Relaxed point defects in BaPtSb (P-6m2)

Each is one defect in a periodic cell, named by the atoms that it adds and removes. Nearby atoms may have rearranged, and its site needn't be the most stable one. Unless it was free, the lattice is the bulk crystal's, which may come from another functional.

One Ba vacancy (Ba17Pt18Sb18), relaxed in r2SCAN:
53
Lattice="0 0 9.903 13.7088 0 0 -6.8544 11.8722 0" pbc="T T T"
Ba -2.264 3.964 0
Ba 2.264 3.964 0
Ba 6.854 3.957 0
Ba -4.553 7.929 0
Ba 0 7.915 0
Ba 4.553 7.929 0
Ba -2.289 11.851 0
Ba 2.289 11.851 0
Sb 2.167 1.251 2.333
Sb 11.542 1.251 2.333
Sb 6.854 9.37 2.333
Sb 6.854 1.385 2.493
Pt 4.444 2.566 2.454
Pt 9.265 2.566 2.454
Sb 4.627 5.243 2.493
Sb 9.082 5.243 2.493
Sb 0 5.336 2.483
Pt -2.355 6.555 2.456
Pt 2.355 6.555 2.456
Pt 6.854 6.741 2.454
Sb -2.233 9.204 2.483
Sb 2.233 9.204 2.483
Pt 0 10.634 2.456
Pt 0 2.717 2.603
Pt -4.501 10.513 2.603
Pt 4.501 10.513 2.603
Ba 0 0 4.952
Ba 4.555 0.008 4.952
Ba 9.154 0.008 4.952
Ba 2.284 3.941 4.952
Ba 11.425 3.941 4.952
Ba 6.854 3.957 4.952
Ba 0 7.915 4.952
Ba 4.584 7.924 4.952
Ba 9.125 7.924 4.952
Pt 0 2.717 7.3
Pt -4.501 10.513 7.3
Pt 4.501 10.513 7.3
Sb 6.854 1.385 7.41
Pt 4.444 2.566 7.449
Pt 9.265 2.566 7.449
Sb 4.627 5.243 7.41
Sb 9.082 5.243 7.41
Sb 0 5.336 7.42
Pt -2.355 6.555 7.447
Pt 2.355 6.555 7.447
Pt 6.854 6.741 7.449
Sb -2.233 9.204 7.42
Sb 2.233 9.204 7.42
Pt 0 10.634 7.447
Sb 2.167 1.251 7.57
Sb 11.542 1.251 7.57
Sb 6.854 9.37 7.57
